Relaxed structures from a DFT study of an O dangling bond (backed by one Si) near the interface of SiO2 on Si(111)

They can include metastable forms and reference structures, such as a clean host or a free molecule. Learned potentials proposed many of the starting structures, and made any amorphous part.

A periodic cell (H5O85Si182, charge -1), relaxed in r2SCAN:
272
Lattice="11.5491 0 0 0 13.3358 0 -0.2515 0.7446 30.4363" pbc="T T T"
Si 7.603 0.197 0.638
Si 9.524 3.628 0.551
Si 11.431 0.286 0.678
Si 1.95 3.453 0.723
Si 0.022 6.893 0.692
Si 3.734 6.937 0.689
Si 1.845 10.277 0.703
Si 5.594 10.325 0.669
Si 9.577 10.264 0.654
Si 3.77 0.389 0.763
Si 5.665 3.598 0.802
Si 7.608 6.85 0.834
Si 7.582 9.166 1.333
Si 7.635 2.46 1.385
Si 11.448 2.511 1.422
Si 1.84 12.521 1.423
Si 1.887 5.72 1.464
Si 9.604 5.809 1.473
Si 3.742 9.148 1.504
Si 11.483 9.131 1.459
Si 5.662 12.517 1.487
Si 9.535 12.473 1.468
Si 5.64 5.821 1.552
Si 3.811 2.499 1.738
Si 7.612 9.157 3.739
Si 7.639 2.469 3.776
Si 11.467 2.494 3.804
Si 1.868 5.774 3.832
Si 9.583 5.803 3.828
Si 11.473 9.137 3.817
Si 1.843 12.497 3.8
Si 5.685 12.495 3.845
Si 9.544 12.479 3.823
Si 5.675 5.821 3.889
Si 3.768 9.148 3.851
Si 3.787 2.485 4.029
Si 9.551 1.369 4.604
Si 7.633 4.698 4.586
Si 11.486 4.694 4.64
Si 1.844 8.013 4.602
Si 9.53 8.041 4.586
Si 5.707 8.056 4.621
Si 3.756 11.379 4.626
Si 7.615 11.361 4.596
Si 11.473 11.368 4.6
Si 1.819 1.362 4.652
Si 5.737 1.363 4.667
Si 3.772 4.719 4.717
Si 1.833 1.359 7.012
Si 5.728 1.359 7.013
Si 9.554 1.368 6.969
Si 3.78 4.712 7.046
Si 7.639 4.706 6.951
Si 11.487 4.701 6.991
Si 1.854 8.025 6.96
Si 9.546 8.039 6.962
Si 5.713 8.05 6.982
Si 3.77 11.374 6.99
Si 7.63 11.359 6.963
Si 11.474 11.368 6.962
Si 7.643 0.238 7.775
Si 11.456 0.243 7.789
Si 3.779 0.261 7.788
Si 1.848 3.587 7.794
Si 5.726 3.593 7.765
Si 9.552 3.593 7.753
Si 3.782 6.941 7.779
Si 7.627 6.925 7.771
Si 11.477 6.93 7.76
Si 1.838 10.246 7.753
Si 5.703 10.268 7.777
Si 9.554 10.258 7.769
Si 1.857 3.593 10.143
Si 5.738 3.594 10.112
Si 9.559 3.599 10.105
Si -0.053 6.932 10.124
Si 3.788 6.93 10.129
Si 7.632 6.929 10.141
Si 1.837 10.239 10.111
Si 5.711 10.265 10.139
Si 9.563 10.262 10.14
Si 7.64 13.574 10.129
Si 3.784 0.261 10.157
Si 11.458 13.579 10.15
Si -0.083 2.48 10.901
Si 3.806 2.511 10.9
Si 7.653 2.463 10.896
Si 1.87 5.816 10.931
Si 5.7 5.804 10.923
Si 9.571 5.824 10.896
Si 3.771 9.153 10.897
Si 7.641 9.158 10.933
Si 1.844 12.455 10.895
Si 5.714 12.48 10.945
Si -0.081 9.137 10.96
Si 9.535 12.473 10.976
Si -0.072 2.486 13.248
Si 3.826 2.54 13.249
Si 7.674 2.46 13.246
Si 9.596 5.829 13.246
Si 3.768 9.149 13.241
Si 1.84 12.439 13.242
Si 1.888 5.818 13.299
Si 5.699 5.793 13.286
Si -0.088 9.125 13.341
Si 7.655 9.159 13.3
Si 5.718 12.482 13.314
Si 9.516 12.483 13.354
Si 1.895 1.366 13.858
Si 5.726 1.401 14.035
Si 7.677 4.694 13.952
Si 5.705 8.041 13.968
Si 3.777 11.355 14.044
Si 9.581 1.386 14.138
Si -0.044 4.703 14.053
Si 1.873 8.035 14.097
Si -0.108 11.364 14.091
Si 3.781 4.725 14.208
Si 9.527 8.003 14.164
Si 7.601 11.35 14.208
Si 1.937 1.344 16.142
Si 7.714 4.66 16.267
Si 5.703 8.038 16.285
Si 5.725 1.415 16.378
Si -0.003 4.731 16.404
Si 3.75 11.342 16.392
Si 9.612 1.415 16.534
Si 1.874 8.034 16.46
Si 11.388 11.355 16.451
Si 9.514 7.923 16.567
Si 7.566 11.326 16.632
Si 3.788 4.732 16.661
Si 3.808 13.584 17.046
Si 1.782 10.281 17.147
Si 0.072 13.619 17.079
Si 1.822 3.451 17.169
Si 5.824 3.643 17.181
Si 7.464 6.792 17.179
Si 7.615 13.643 17.188
Si 9.636 3.689 17.273
Si -0.016 6.913 17.293
Si 3.858 7.056 17.336
Si 9.506 10.146 17.328
Si 5.571 10.153 17.293
H 3.76 13.626 18.525
O 1.527 2.991 18.739
O 6.92 6.469 18.723
O 0.541 13.789 18.657
O 7.411 0.534 18.809
O 6.194 3.867 18.78
O 1.689 10.369 18.776
O 9.75 3.933 18.906
O 4.144 7.452 18.933
O 5.266 9.85 18.902
O 9.566 9.924 18.971
Si 1.186 1.635 19.567
Si 6.58 5.175 19.68
Si 0.248 6.814 19.672
H 1.314 5.834 19.936
Si 4.554 8.732 19.881
O 7.984 11.66 20.05
O 10.302 6.277 20.114
O 0.625 8.344 20.094
Si 1.643 9.597 20.201
Si 8.025 13.266 20.164
O 2.522 1.079 20.277
Si 9.552 4.838 20.26
O 9.532 13.788 20.35
Si 8.919 10.382 20.384
O 7.955 4.932 20.489
O 3.175 9.23 20.551
O 0.098 1.932 20.712
O 5.311 5.365 20.664
O 5.564 8.488 21.139
O 8.01 9.252 21.082
O 1.144 10.681 21.278
Si 10.624 0.914 21.446
O 10.067 10.773 21.422
O 7.186 13.744 21.421
O 4.763 1.384 21.521
O 10.147 4.14 21.56
Si 3.165 1.473 21.702
O -0.129 12.939 21.938
Si -0.109 11.327 22.043
O 2.715 2.969 22.114
Si 6.723 9.168 22.065
Si 5.133 5.545 22.278
Si 6.018 0.878 22.39
O 1.225 6.696 22.375
O 6.3 10.644 22.593
O 9.979 1.779 22.657
O 6.604 6.116 22.662
O 3.902 6.473 22.713
Si 10.447 3.332 22.909
O 2.66 13.781 22.858
O 5.104 4.12 23.065
O 6.606 2.025 23.343
O 0.434 3.31 23.29
O 5.552 12.999 23.321
Si 2.353 6.376 23.381
Si 2.009 3.428 23.519
O 7.096 8.423 23.471
O -0.039 10.922 23.588
Si 6.019 11.574 23.88
O 2.433 4.856 24.029
Si 7.005 6.895 24
Si 5.989 3.289 24.116
O 9.711 4.007 24.165
Si 2.289 0.749 24.416
O 8.405 6.335 24.623
O 2.426 2.333 24.651
O 0.757 13.679 24.688
O 7.223 4.065 24.782
O 2.278 7.202 24.847
O 4.803 11.05 24.8
O 7.321 11.751 24.847
H 9.864 13.119 24.849
O 2.272 10.894 24.939
Si 0.684 10.62 24.989
Si 8.637 4.776 25.056
O 5.783 6.617 25.05
O 5.054 2.825 25.354
O 0.493 9.085 25.355
O 3.301 13.257 25.371
Si 3.523 11.666 25.574
Si 11.107 13.118 25.616
Si 1.426 7.923 25.98
O 0.019 11.624 26.077
Si 7.53 11.972 26.437
O 9.053 4.669 26.622
Si 5.717 6.257 26.626
O 7.521 13.541 26.83
O 10.899 0.702 26.924
Si 5.096 3.242 26.909
O 0.322 7.119 26.909
O 8.929 11.288 26.884
O 5.809 4.694 27.028
O 2.449 8.551 27.103
O 7.016 7.033 27.16
O 3.741 11.438 27.169
O 4.346 6.759 27.283
O 6.354 11.255 27.256
O 3.635 3.308 27.576
O 5.912 2.12 27.734
O 8.483 2.414 27.823
O 10.921 3.198 27.838
O 10.627 9.375 27.811
O 1.544 1.784 27.906
Si 9.395 3.734 27.892
Si 7.303 1.346 27.951
Si -0.058 1.693 28.031
Si 10.911 7.777 28.032
Si 3.718 8.068 27.964
O 4.866 9.207 27.986
Si 4.999 10.813 27.975
O 9.462 7.053 28.073
Si 9.304 10.271 28.081
Si 7.965 7.624 28.282
O 8.06 9.239 28.263
Si 2.682 2.633 28.672
O 9.18 4.459 29.334
O 9.457 11.124 29.447
O 7.316 14.048 29.44
O 11.075 1.084 29.474
O 0.014 7.583 29.501
O 3.327 7.713 29.491
O 5.054 11.324 29.502
O 3.498 1.568 29.601
O 1.989 3.813 29.569
H 1.617 10.981 29.648
O 7.283 7.207 29.674
H 5.252 4.352 29.757

A periodic cell (H5O85Si182, charge -1), relaxed in r2SCAN:
272
Lattice="11.5491 0 0 0 13.3358 0 -0.2515 0.7446 30.4363" pbc="T T T"
Si 9.527 3.619 0.546
Si 7.606 0.193 0.63
Si 11.42 0.268 0.675
Si 1.955 3.436 0.702
Si 0.022 6.885 0.687
Si 3.732 6.932 0.676
Si 9.567 10.248 0.653
Si 1.842 10.269 0.702
Si 5.585 10.314 0.665
Si 3.773 0.378 0.759
Si 5.666 3.59 0.795
Si 7.603 6.846 0.843
Si 7.573 9.159 1.34
Si 7.636 2.453 1.382
Si 11.452 2.499 1.411
Si 1.888 5.706 1.448
Si 1.838 12.514 1.417
Si 5.635 5.812 1.549
Si 9.602 5.801 1.466
Si 3.736 9.139 1.504
Si 11.479 9.123 1.456
Si 5.665 12.508 1.478
Si 9.529 12.458 1.469
Si 3.813 2.49 1.731
Si 7.61 9.152 3.743
Si 7.641 2.464 3.773
Si 11.47 2.487 3.795
Si 1.87 5.766 3.821
Si 9.584 5.797 3.823
Si 11.473 9.131 3.814
Si 1.844 12.491 3.795
Si 5.688 12.488 3.838
Si 9.543 12.47 3.823
Si 5.673 5.814 3.886
Si 3.768 9.141 3.85
Si 3.789 2.48 4.023
Si 1.821 1.356 4.647
Si 9.554 1.363 4.599
Si 7.634 4.693 4.582
Si 11.488 4.688 4.632
Si 1.844 8.005 4.599
Si 5.705 8.049 4.621
Si 9.531 8.035 4.584
Si 3.757 11.375 4.62
Si 7.615 11.356 4.598
Si 11.475 11.362 4.598
Si 5.739 1.357 4.663
Si 3.772 4.712 4.715
Si 7.643 4.702 6.948
Si 1.837 1.354 7.008
Si 5.732 1.356 7.01
Si 9.558 1.364 6.965
Si -0.058 4.697 6.985
Si 3.784 4.708 7.045
Si 1.858 8.021 6.958
Si 5.715 8.047 6.981
Si 9.549 8.036 6.961
Si 3.774 11.372 6.985
Si 7.633 11.357 6.964
Si 11.478 11.364 6.961
Si 9.557 3.589 7.749
Si 7.647 0.237 7.775
Si 11.461 0.24 7.787
Si 3.783 0.258 7.787
Si 1.852 3.583 7.79
Si 5.73 3.591 7.765
Si 3.786 6.938 7.779
Si 7.63 6.922 7.769
Si 11.481 6.927 7.758
Si 1.844 10.243 7.752
Si 5.706 10.266 7.774
Si 9.557 10.255 7.768
Si 1.863 3.59 10.139
Si 5.746 3.593 10.113
Si 9.566 3.597 10.103
Si -0.047 6.931 10.123
Si 3.796 6.93 10.13
Si 7.637 6.929 10.139
Si 1.847 10.239 10.111
Si 5.718 10.266 10.136
Si 9.569 10.263 10.139
Si -0.085 13.578 10.15
Si 7.646 13.575 10.13
Si 3.791 0.261 10.157
Si -0.076 2.479 10.901
Si 3.813 2.512 10.899
Si 7.662 2.462 10.901
Si 1.877 5.812 10.925
Si 5.708 5.803 10.926
Si 9.577 5.823 10.891
Si 3.782 9.153 10.897
Si 7.646 9.159 10.931
Si 1.851 12.455 10.897
Si 5.72 12.48 10.948
Si -0.073 9.139 10.956
Si 9.541 12.474 10.977
Si -0.063 2.486 13.248
Si 3.835 2.542 13.249
Si 9.602 5.83 13.239
Si 3.787 9.153 13.242
Si 1.849 12.443 13.246
Si 7.686 2.46 13.254
Si 1.9 5.813 13.291
Si 5.711 5.794 13.291
Si -0.077 9.133 13.338
Si 7.661 9.164 13.298
Si 5.725 12.484 13.319
Si 9.522 12.486 13.356
Si 1.906 1.37 13.863
Si 5.734 1.404 14.037
Si -0.037 4.707 14.043
Si 7.688 4.694 13.96
Si 5.719 8.041 13.982
Si 9.595 1.386 14.149
Si 1.888 8.033 14.072
Si 9.536 8.008 14.148
Si -0.101 11.372 14.095
Si 3.784 11.359 14.054
Si 3.793 4.726 14.211
Si 7.609 11.352 14.214
Si 1.955 1.355 16.148
Si 7.732 4.659 16.276
Si 5.729 8.04 16.304
Si 5.736 1.421 16.38
Si 0.004 4.732 16.392
Si 1.911 8.038 16.427
Si 3.759 11.351 16.407
Si 9.638 1.412 16.55
Si 9.516 7.941 16.545
Si 11.397 11.371 16.458
Si 7.574 11.334 16.641
Si 3.804 4.735 16.668
Si 1.784 10.273 17.123
Si 0.108 13.63 17.114
Si 3.821 13.596 17.064
Si 1.83 3.466 17.169
Si 5.841 3.647 17.193
Si 7.493 6.787 17.195
Si 0 6.938 17.222
Si 7.627 13.653 17.188
Si 9.655 3.684 17.287
Si 3.879 7.056 17.341
Si 5.579 10.159 17.307
Si 9.515 10.153 17.333
H 3.762 13.645 18.545
O 0.616 0.467 18.679
O 1.497 3.033 18.733
O 7.404 0.55 18.803
O 6.217 3.871 18.791
O 6.991 6.458 18.751
O 1.637 10.29 18.751
O 9.785 3.912 18.919
O 4.146 7.456 18.942
O 5.258 9.857 18.917
O 9.572 9.892 18.973
Si 1.214 1.68 19.594
Si 0.196 6.83 19.57
Si 6.634 5.162 19.7
Si 4.547 8.739 19.893
H 1.228 5.843 19.957
O 10.262 6.298 20.048
O 7.999 11.662 19.995
O 0.636 8.285 20.199
Si 1.62 9.586 20.2
Si 8.017 13.267 20.154
O 2.572 1.226 20.315
Si 9.598 4.818 20.277
O 9.517 13.806 20.346
Si 8.911 10.382 20.373
O 7.996 4.873 20.522
O 3.154 9.225 20.554
O 0.092 1.943 20.71
O 5.362 5.392 20.676
O 7.984 9.27 21.081
O 5.54 8.495 21.162
O 1.116 10.695 21.245
Si 10.604 0.946 21.448
O 10.052 10.773 21.417
O 7.146 13.686 21.404
O 4.782 1.465 21.591
O 10.3 4.201 21.566
Si 3.176 1.595 21.78
O -0.169 12.955 21.944
Si -0.128 11.347 22.033
Si 6.706 9.19 22.078
O 2.765 3.076 22.226
Si 5.226 5.507 22.296
Si 6.033 0.887 22.408
O 9.938 1.842 22.618
O 6.272 10.664 22.592
O 6.665 6.149 22.671
O 3.965 6.392 22.816
O 2.638 13.83 22.848
Si 10.523 3.354 22.933
O 1.54 5.268 22.904
O 5.256 4.071 23.027
O 5.537 13.02 23.341
O 6.729 1.987 23.351
O 0.439 3.138 23.479
O 7.089 8.457 23.489
Si 2.013 3.652 23.613
O -0.034 10.895 23.562
Si 2.676 5.983 23.779
Si 5.994 11.591 23.888
Si 7.02 6.928 24.023
Si 6.081 3.238 24.124
O 9.728 4.113 24.109
Si 2.249 0.808 24.406
O 3.003 4.642 24.629
O 2.389 2.354 24.677
O 8.409 6.381 24.672
O 0.735 13.633 24.668
O 7.266 4.069 24.816
O 2.191 7.172 24.798
O 4.778 11.063 24.803
O 7.303 11.746 24.848
H 9.834 13.111 24.846
O 5.779 6.635 25.048
Si 0.67 10.615 24.978
O 2.257 10.869 24.955
Si 8.669 4.81 25.062
O 5.139 2.72 25.329
O 0.479 9.065 25.319
O 3.254 13.267 25.353
Si 3.492 11.692 25.568
Si 11.087 13.106 25.6
Si 1.386 7.91 25.979
O -0.025 11.597 26.06
Si 7.512 11.98 26.436
O 9.113 4.684 26.619
Si 5.693 6.223 26.613
O 7.513 13.548 26.823
O 10.882 0.674 26.921
Si 5.069 3.193 26.866
O 0.286 7.107 26.9
O 8.908 11.288 26.885
O 5.754 4.659 26.986
O 2.433 8.522 27.074
O 6.998 6.965 27.182
O 3.719 11.457 27.166
O 4.325 6.749 27.261
O 6.336 11.271 27.261
O 3.607 3.245 27.53
O 5.892 2.115 27.754
O 8.462 2.435 27.791
O 10.6 9.361 27.794
Si 7.292 1.356 27.941
O 1.528 1.723 27.945
O 10.923 3.167 27.854
Si 9.407 3.728 27.885
Si 3.71 8.062 27.944
O 4.845 9.21 27.941
Si -0.073 1.654 28.035
Si 10.884 7.767 28.035
Si 4.976 10.819 27.96
O 9.442 7.04 28.097
Si 9.274 10.256 28.067
O 8.029 9.219 28.221
Si 7.939 7.605 28.282
Si 2.679 2.596 28.657
O 9.185 4.449 29.331
O 7.337 0.721 29.432
O 9.428 11.088 29.446
O 11.033 1.046 29.475
O 0.011 7.585 29.493
O 3.328 7.723 29.476
O 5.032 11.297 29.5
O 3.511 1.553 29.599
O 2.003 3.793 29.552
H 1.614 10.97 29.646
O 7.259 7.218 29.682
H 5.254 4.345 29.75

A periodic cell (H5O85Si182, charge +1), relaxed in r2SCAN:
272
Lattice="11.5491 0 0 0 13.3358 0 -0.2515 0.7446 30.4363" pbc="T T T"
Si 7.582 0.187 0.637
Si 9.512 3.62 0.572
Si 9.572 10.256 0.647
Si 11.419 0.283 0.677
Si 1.939 3.449 0.722
Si 0.012 6.882 0.679
Si 3.712 6.937 0.66
Si 1.836 10.275 0.695
Si 5.587 10.31 0.67
Si 3.757 0.384 0.756
Si 5.655 3.591 0.796
Si 7.597 6.841 0.827
Si 7.577 9.157 1.328
Si 7.621 2.45 1.388
Si 11.44 2.506 1.426
Si 11.477 9.122 1.447
Si 1.829 12.517 1.417
Si 1.877 5.715 1.454
Si 5.622 5.819 1.529
Si 9.593 5.806 1.473
Si 3.729 9.141 1.495
Si 5.646 12.506 1.481
Si 9.522 12.467 1.456
Si 3.802 2.493 1.732
Si 7.608 9.154 3.734
Si 7.631 2.466 3.777
Si 11.461 2.492 3.805
Si 1.863 5.774 3.823
Si 9.577 5.804 3.827
Si 3.761 9.145 3.843
Si 11.468 9.135 3.807
Si 1.836 12.496 3.794
Si 5.676 12.492 3.838
Si 9.535 12.477 3.813
Si 5.664 5.822 3.872
Si 3.782 2.484 4.024
Si 1.815 1.361 4.646
Si 9.544 1.365 4.598
Si 7.624 4.699 4.573
Si 11.481 4.695 4.632
Si 1.838 8.012 4.594
Si 9.527 8.042 4.581
Si 5.7 8.055 4.61
Si 3.749 11.377 4.616
Si 7.607 11.36 4.587
Si 11.466 11.367 4.586
Si 5.73 1.359 4.662
Si 3.767 4.719 4.706
Si 7.634 4.709 6.94
Si 1.833 1.362 7.007
Si 5.725 1.361 7.008
Si 9.55 1.367 6.964
Si 3.779 4.716 7.038
Si 11.486 4.704 6.984
Si 1.853 8.03 6.953
Si 9.546 8.044 6.958
Si 5.71 8.055 6.972
Si 3.766 11.38 6.981
Si 7.625 11.364 6.956
Si 11.47 11.374 6.95
Si 9.55 3.595 7.738
Si 1.835 10.253 7.737
Si 7.64 0.241 7.771
Si 11.457 0.248 7.78
Si 3.777 0.265 7.784
Si 1.849 3.591 7.785
Si 5.723 3.597 7.755
Si 3.781 6.946 7.769
Si 7.624 6.929 7.757
Si 11.478 6.934 7.751
Si 5.697 10.272 7.769
Si 9.551 10.266 7.757
Si 11.463 0.249 10.144
Si 1.864 3.597 10.137
Si 5.74 3.599 10.103
Si 9.559 3.6 10.091
Si -0.046 6.94 10.116
Si 3.794 6.94 10.12
Si 7.631 6.937 10.127
Si 1.839 10.256 10.094
Si 5.707 10.278 10.136
Si 9.563 10.279 10.129
Si 7.639 13.581 10.127
Si 3.787 0.271 10.155
Si -0.08 2.49 10.888
Si 3.812 2.52 10.901
Si 7.655 2.469 10.889
Si 1.88 5.821 10.918
Si 5.703 5.808 10.913
Si 9.574 5.829 10.866
Si -0.076 9.152 10.932
Si 3.761 9.163 10.883
Si 7.643 9.168 10.91
Si 1.849 12.466 10.895
Si 5.712 12.492 10.95
Si 9.539 12.488 10.972
Si -0.066 2.476 13.239
Si 7.679 2.469 13.239
Si 9.598 5.833 13.214
Si 3.772 9.177 13.232
Si 1.852 12.453 13.246
Si 3.838 2.551 13.253
Si 1.918 5.818 13.292
Si 5.709 5.802 13.277
Si -0.079 9.159 13.313
Si 7.641 9.191 13.275
Si 5.717 12.5 13.324
Si 9.527 12.505 13.352
Si 1.909 1.379 13.869
Si 7.688 4.702 13.94
Si 5.699 8.054 13.937
Si -0.031 4.713 13.991
Si 5.736 1.419 14.053
Si 9.582 1.407 14.15
Si 1.865 8.04 14.058
Si 9.538 8.022 14.079
Si -0.097 11.387 14.093
Si 3.779 11.371 14.074
Si 3.807 4.73 14.229
Si 7.612 11.375 14.194
Si 1.955 1.352 16.155
Si 5.687 8.084 16.245
Si 7.742 4.68 16.254
Si 5.745 1.437 16.402
Si 0.026 4.659 16.372
Si 3.763 11.359 16.435
Si 9.445 7.991 16.502
Si 1.933 8.078 16.461
Si 11.405 11.388 16.455
Si 9.618 1.448 16.555
Si 7.589 11.358 16.609
Si 3.843 4.741 16.7
Si -0.054 6.93 16.765
Si 7.428 6.816 17.114
Si 3.827 13.607 17.079
Si 0.074 13.652 17.091
Si 1.886 3.453 17.199
Si 5.894 3.659 17.231
Si 1.777 10.308 17.187
Si 7.63 13.662 17.208
Si 9.646 3.728 17.312
Si 5.616 10.185 17.288
Si 9.524 10.192 17.322
Si 3.895 7.06 17.361
H 3.771 13.658 18.558
O 0.52 0.474 18.674
O 6.867 6.567 18.659
O 7.422 0.521 18.83
O 1.528 3.009 18.762
O 6.375 3.918 18.804
O 1.618 10.266 18.814
O 9.839 4.046 18.928
O 4.15 7.507 18.948
O 5.386 9.859 18.905
O 9.551 9.884 18.948
Si 1.171 1.649 19.584
Si 6.684 5.28 19.659
H 1.624 5.872 19.864
Si 4.654 8.768 19.883
O 8.03 11.652 20.07
Si 8.036 13.258 20.187
O 2.497 1.067 20.288
Si 9.684 4.89 20.323
O 0.861 8.234 20.337
Si 1.748 9.6 20.276
O 8.109 5.252 20.421
O 10.74 6.152 20.386
Si 8.963 10.371 20.38
O 9.533 13.805 20.382
O 5.388 5.395 20.631
O 3.309 9.334 20.573
O 0.086 1.962 20.732
Si 0.725 6.655 20.727
O 5.644 8.463 21.139
O 8.081 9.255 21.134
O 1.246 10.683 21.348
O 10.174 10.747 21.348
O 7.181 13.722 21.437
Si 10.645 0.903 21.463
O 4.749 1.352 21.511
O 9.972 4.031 21.63
Si 3.155 1.435 21.709
O -0.068 12.936 21.894
Si -0.053 11.332 22.039
O 2.704 2.938 22.129
Si 6.776 9.167 22.093
Si 5.155 5.543 22.235
O 1.191 6.476 22.285
Si 6.002 0.855 22.392
O 3.829 6.436 22.593
O 6.308 10.632 22.598
O 10.027 1.698 22.736
O 6.581 6.147 22.67
O 2.649 13.76 22.872
Si 10.396 3.269 22.973
O 5.078 4.138 23.034
O 0.408 3.398 23.243
O 6.565 2.029 23.326
O 5.535 12.984 23.327
Si 2.393 6.288 23.382
Si 1.974 3.366 23.521
O 7.129 8.418 23.502
O -0.057 10.935 23.586
Si 6.011 11.56 23.889
O 2.411 4.814 24.017
Si 7.008 6.89 24.026
Si 5.95 3.291 24.101
O 9.702 3.934 24.251
Si 2.256 0.704 24.43
O 8.407 6.299 24.619
O 2.353 2.298 24.668
O 2.123 7.224 24.681
O 0.721 13.638 24.671
O 7.19 4.064 24.75
O 4.783 11.028 24.789
O 7.311 11.738 24.847
O 2.252 10.874 24.941
H 9.828 13.096 24.866
O 5.764 6.601 25.047
Si 0.66 10.633 24.993
Si 8.605 4.743 25.091
O 4.992 2.857 25.324
O 0.451 9.086 25.318
O 3.277 13.232 25.382
Si 3.51 11.639 25.581
Si 11.071 13.108 25.631
Si 1.374 7.926 25.942
O -0.001 11.616 26.091
Si 7.526 11.954 26.441
Si 5.714 6.234 26.633
O 8.986 4.657 26.656
O 7.527 13.521 26.831
O 10.886 0.711 26.919
Si 5.075 3.23 26.898
O 0.304 7.107 26.874
O 8.927 11.265 26.874
O 5.816 4.67 27.015
O 2.474 8.501 26.992
O 7.006 7.027 27.147
O 6.343 11.236 27.245
O 3.729 11.407 27.17
O 4.327 6.717 27.273
O 3.621 3.312 27.57
O 5.891 2.084 27.676
O 10.893 3.201 27.828
O 10.624 9.354 27.793
Si 7.281 1.324 27.95
O 1.528 1.798 27.89
O 8.459 2.398 27.85
Si 9.364 3.72 27.92
Si 3.707 8.043 27.934
O 4.857 9.175 27.943
Si -0.072 1.702 28.032
O 9.451 7.033 28.047
Si 10.896 7.757 28.023
Si 4.996 10.783 27.971
Si 9.302 10.255 28.077
Si 7.958 7.611 28.277
O 8.058 9.223 28.255
Si 2.667 2.634 28.671
O 9.163 4.454 29.353
O 9.459 11.108 29.438
O 7.265 14.033 29.438
O 11.067 1.09 29.471
O 0.007 7.555 29.482
O 3.278 7.728 29.455
O 5.051 11.279 29.497
O 3.483 1.565 29.591
O 1.975 3.814 29.564
H 1.61 10.981 29.639
H 5.247 4.332 29.75
O 7.278 7.191 29.664
